Relaxed structures: Pa-3 RuSe2(100) on Fd-3m ZnGa2O4(100)

1 cell of RuSe2(100) on 1 of ZnGa2O4(100), with [010] along [011]; the film is strained by −1.2% and −1.2% in the plane and +0.6% along its normal. The learned potential PET-MAD placed the film on the substrate, for up to three pairs of terminations. DFT then relaxed up to 6 Å on each side of the interface, with the rest of the substrate held and the rest of the film rigid, and the same atoms of each slab alone.

The interface (18 Ga, 36 O, 16 Ru, 32 Se and 9 Zn atoms), relaxed in r2SCAN+rVV10:
111
Lattice="5.8848 0 0 0 5.8848 0 0 0 56" pbc="T T F"
O 1.332 3.342 6.656
O 4.409 5.254 7.044
Ga 5.814 4.226 7.127
Zn 2.412 2.984 8.123
Ga 4.343 5.882 8.845
O 5.83 1.241 8.973
O 2.846 1.336 9.062
O 0.041 4.487 9.06
O 2.821 4.586 9.199
Ga 1.335 0.024 9.289
Zn 5.871 2.815 10.126
O 4.246 0.009 11.005
O 1.597 0.03 11.167
Ga 2.969 1.47 11.157
O 1.618 2.926 11.242
O 4.271 2.94 11.241
Ga 2.954 4.426 11.157
Zn 5.804 0 12.202
O 2.942 1.605 13.136
O 2.942 4.279 13.136
Ga 1.471 2.942 13.231
Ga 4.414 2.942 13.231
O 0 1.605 13.326
O 0 4.279 13.326
Zn 2.942 0 14.271
O 1.337 2.942 15.217
O 4.548 2.942 15.217
Ga 0 1.471 15.312
Ga 0 4.414 15.312
O 1.337 0 15.407
O 4.548 0 15.407
Zn 2.942 2.942 16.352
O 0 1.337 17.297
O 0 4.548 17.297
Ga 1.471 0 17.392
Ga 4.414 0 17.392
O 2.942 1.337 17.487
O 2.942 4.548 17.487
Zn 0 2.942 18.433
O 1.605 0 19.378
O 4.279 0 19.378
Ga 2.942 1.471 19.473
Ga 2.942 4.414 19.473
O 1.605 2.942 19.568
O 4.279 2.942 19.568
Zn 0.002 5.832 20.516
O 2.95 1.624 21.457
Ga 4.423 2.951 21.541
O 2.947 4.266 21.456
O 5.875 1.593 21.593
Ga 1.452 2.963 21.551
O 5.865 4.255 21.685
Zn 3.074 5.881 22.536
Ga 0.014 1.36 23.51
O 1.288 2.866 23.519
O 4.548 2.878 23.592
O 1.415 5.844 23.636
O 4.625 5.876 23.725
Ga 5.827 4.374 23.818
Zn 2.934 2.565 24.557
Ga 1.924 5.563 25.468
O 0.479 4.466 25.666
O 2.199 1.414 25.832
Se 5.049 1.338 26.889
Se 3.506 4.212 26.898
Ru 2.786 2.025 27.741
Ru 5.714 5.016 27.666
Se 0.522 2.733 28.345
Se 2.032 5.713 28.451
Se 3.477 2.729 29.928
Se 5.009 5.674 29.894
Ru 5.708 2.024 30.642
Ru 2.765 4.967 30.637
Se 2.066 1.331 31.378
Se 0.521 4.26 31.365
Se 5.012 1.317 32.907
Se 3.47 4.263 32.909
Ru 2.77 2.024 33.635
Ru 5.711 4.965 33.636
Se 0.523 2.725 34.361
Se 2.067 5.667 34.36
Se 3.466 2.725 35.905
Se 5.007 5.668 35.904
Ru 5.708 2.023 36.631
Ru 2.767 4.961 36.628
Se 2.07 1.316 37.355
Se 0.528 4.264 37.356
Se 5.012 1.317 38.898
Se 3.47 4.263 38.9
Ru 2.77 2.024 39.625
Ru 5.711 4.965 39.627
Se 0.523 2.725 40.352
Se 2.067 5.667 40.351
Se 3.466 2.725 41.896
Se 5.007 5.668 41.895
Ru 5.708 2.023 42.621
Ru 2.767 4.961 42.619
Se 2.07 1.316 43.346
Se 0.528 4.264 43.347
Se 5 1.302 44.892
Se 3.481 4.245 44.892
Ru 2.767 2.015 45.623
Ru 5.712 4.957 45.624
Se 0.534 2.737 46.329
Se 2.062 5.681 46.328
Se 3.473 2.779 47.948
Se 5.007 5.725 47.951
Ru 5.774 2.117 48.475
Ru 2.706 5.056 48.473
Se 2.067 1.345 49.329
Se 0.534 4.288 49.327

The strained slab of Pa-3 RuSe2(100) alone (16 Ru and 32 Se atoms), relaxed in r2SCAN+rVV10:
48
Lattice="5.8848 0 0 0 5.8848 0 0 0 35.84" pbc="T T F"
Se 5 1.315 6.737
Se 3.471 4.257 6.738
Ru 2.807 2.093 7.561
Ru 5.664 5.035 7.562
Se 0.526 2.767 8.145
Se 2.061 5.709 8.145
Se 3.474 2.727 9.713
Se 4.997 5.669 9.713
Ru 5.71 2.01 10.43
Ru 2.761 4.953 10.431
Se 2.059 1.307 11.168
Se 0.527 4.248 11.169
Se 5.007 1.303 12.699
Se 3.465 4.249 12.702
Ru 2.765 2.009 13.427
Ru 5.706 4.95 13.428
Se 0.518 2.711 14.153
Se 2.061 5.652 14.152
Se 3.461 2.71 15.697
Se 5.001 5.653 15.696
Ru 5.703 2.008 16.423
Ru 2.762 4.946 16.42
Se 2.064 1.302 17.148
Se 0.523 4.249 17.148
Se 5.007 1.303 18.69
Se 3.465 4.249 18.693
Ru 2.765 2.009 19.418
Ru 5.706 4.95 19.419
Se 0.518 2.711 20.144
Se 2.061 5.652 20.143
Se 3.461 2.71 21.688
Se 5.001 5.653 21.687
Ru 5.703 2.008 22.414
Ru 2.762 4.946 22.411
Se 2.064 1.302 23.139
Se 0.523 4.249 23.139
Se 4.995 1.288 24.684
Se 3.476 4.231 24.685
Ru 2.762 2 25.415
Ru 5.707 4.943 25.416
Se 0.529 2.723 26.122
Se 2.057 5.666 26.121
Se 3.468 2.765 27.74
Se 5.002 5.71 27.743
Ru 5.769 2.103 28.267
Ru 2.701 5.041 28.265
Se 2.062 1.33 29.122
Se 0.529 4.273 29.12

The interface (18 Ga, 36 O, 16 Ru, 32 Se and 9 Zn atoms), relaxed in r2SCAN+rVV10:
111
Lattice="5.8848 0 0 0 5.8848 0 0 0 56" pbc="T T F"
O 1.43 2.676 6.667
O 4.224 3.878 6.687
Ga 5.842 3.439 7.03
Zn 2.922 2.997 7.723
O 5.827 1.24 8.825
O 0.058 4.543 8.776
O 2.95 1.308 8.949
Ga 1.42 0.058 9.028
O 2.896 4.616 9.031
Ga 4.431 5.833 8.973
Zn 0.006 2.873 9.954
O 4.273 5.873 10.933
O 1.605 0.027 10.961
Ga 2.963 1.48 10.986
Ga 2.927 4.418 11.004
O 1.61 2.937 11.083
O 4.279 2.945 11.08
Zn 5.872 0.001 12.069
O 2.942 1.605 12.981
O 2.942 4.279 12.981
Ga 1.471 2.942 13.076
Ga 4.414 2.942 13.076
O 0 1.605 13.171
O 0 4.279 13.171
Zn 2.942 0 14.116
O 1.337 2.942 15.061
O 4.548 2.942 15.061
Ga 0 1.471 15.156
Ga 0 4.414 15.156
O 1.337 0 15.251
O 4.548 0 15.251
Zn 2.942 2.942 16.197
O 0 1.337 17.142
O 0 4.548 17.142
Ga 1.471 0 17.237
Ga 4.414 0 17.237
O 2.942 1.337 17.332
O 2.942 4.548 17.332
Zn 0 2.942 18.277
O 1.605 0 19.222
O 4.279 0 19.222
Ga 2.942 1.471 19.317
Ga 2.942 4.414 19.317
O 1.605 2.942 19.412
O 4.279 2.942 19.412
Zn 0.001 0.024 20.347
O 2.949 1.611 21.308
O 2.957 4.28 21.301
Ga 4.414 2.925 21.404
Ga 1.477 2.965 21.397
O 5.865 4.282 21.441
O 0.025 1.624 21.479
Zn 3.068 0 22.434
O 4.564 2.945 23.434
O 1.298 3.008 23.366
Ga 5.828 4.468 23.379
O 4.683 0.068 23.543
Ga 0.057 1.483 23.467
O 1.384 5.83 23.559
Zn 2.926 2.914 24.683
Ga 2.085 5.818 25.358
O 1.74 1.677 25.599
O 3.287 4.548 25.621
Se 4.718 2.005 26.857
Se 0.306 4.954 26.897
Ru 3.975 4.196 27.64
Ru 1.067 1.284 27.659
Se 3.315 0.588 28.312
Se 1.773 3.513 28.32
Se 4.712 3.563 29.849
Se 0.369 0.624 29.861
Ru 4.017 1.324 30.581
Ru 1.071 4.265 30.568
Se 1.776 2.028 31.311
Se 3.314 4.969 31.307
Se 4.715 2.026 32.844
Se 0.372 4.972 32.841
Ru 1.072 1.325 33.571
Ru 4.015 4.265 33.569
Se 3.312 0.623 34.295
Se 1.768 3.564 34.295
Se 0.367 0.622 35.839
Se 4.711 3.564 35.84
Ru 4.013 1.329 36.562
Ru 1.069 4.266 36.565
Se 1.773 2.026 37.291
Se 3.315 4.973 37.29
Se 4.715 2.026 38.835
Se 0.372 4.972 38.832
Ru 1.072 1.325 39.562
Ru 4.015 4.265 39.56
Se 3.312 0.623 40.286
Se 1.768 3.564 40.286
Se 0.367 0.622 41.83
Se 4.711 3.564 41.831
Ru 4.013 1.329 42.553
Ru 1.069 4.266 42.556
Se 1.773 2.026 43.281
Se 3.315 4.973 43.281
Se 4.726 2.044 44.827
Se 0.36 4.987 44.826
Ru 1.072 1.332 45.558
Ru 4.013 4.274 45.557
Se 3.307 0.609 46.263
Se 1.78 3.552 46.264
Se 0.368 0.565 47.885
Se 4.718 3.51 47.882
Ru 3.951 1.234 48.408
Ru 1.135 4.172 48.409
Se 1.779 2.001 49.262
Se 3.312 4.945 49.264
